Relaxed structures from a DFT study of a 5-layer stack of WSe2 in AbA CaC BcB CbC BcB stacking; sites lettered from the bottom, anions in capitals

They can include metastable forms, forms that only their symmetry keeps from distorting, and reference structures, such as a clean host or a free molecule. Many lattices were held, and may come from another functional.

A free-standing sheet (10 Se and 5 W atoms), relaxed in r2SCAN+rVV10:
15
Lattice="2.8606 -1.6516 0 2.8606 1.6516 0 0 0 44" pbc="T T F"
Se 0 0 7.117
W 1.907 0 8.784
Se 0 0 10.452
Se 3.814 0 13.731
W 0 0 15.4
Se 3.814 0 17.067
Se 1.907 0 20.339
W 3.814 0 22.007
Se 1.907 0 23.675
Se 3.814 0 26.935
W 1.907 0 28.603
Se 3.814 0 30.271
Se 1.907 0 33.538
W 3.814 0 35.207
Se 1.907 0 36.873

A free-standing sheet (10 Se and 5 W atoms), relaxed in rev-vdW-DF2:
15
Lattice="2.857 -1.6495 0 2.857 1.6495 0 0 0 44" pbc="T T F"
Se 0 0 7.193
W 1.905 0 8.88
Se 0 0 10.567
Se 3.809 0 13.753
W 0 0 15.442
Se 3.809 0 17.129
Se 1.905 0 20.315
W 3.809 0 22.004
Se 1.905 0 23.692
Se 3.809 0 26.872
W 1.905 0 28.56
Se 3.809 0 30.249
Se 1.905 0 33.427
W 3.809 0 35.116
Se 1.905 0 36.802

A free-standing sheet (10 Se and 5 W atoms), relaxed in optB86b-vdW:
15
Lattice="2.855 -1.6483 0 2.855 1.6483 0 0 0 44" pbc="T T F"
Se 0 0 7.167
W 1.903 0 8.854
Se 0 0 10.542
Se 3.807 0 13.74
W 0 0 15.43
Se 3.807 0 17.117
Se 1.903 0 20.316
W 3.807 0 22.005
Se 1.903 0 23.694
Se 3.807 0 26.883
W 1.903 0 28.573
Se 3.807 0 30.262
Se 1.903 0 33.45
W 3.807 0 35.139
Se 1.903 0 36.826

A free-standing sheet (10 Se and 5 W atoms), relaxed in LDA:
15
Lattice="2.8167 -1.6262 0 2.8167 1.6262 0 0 0 44" pbc="T T F"
Se 0 0 7.475
W 1.878 0 9.146
Se 0 0 10.818
Se 3.756 0 13.899
W 0 0 15.573
Se 3.756 0 17.245
Se 1.878 0 20.335
W 3.756 0 22.008
Se 1.878 0 23.682
Se 3.756 0 26.756
W 1.878 0 28.43
Se 3.756 0 30.103
Se 1.878 0 33.17
W 3.756 0 34.844
Se 1.878 0 36.514
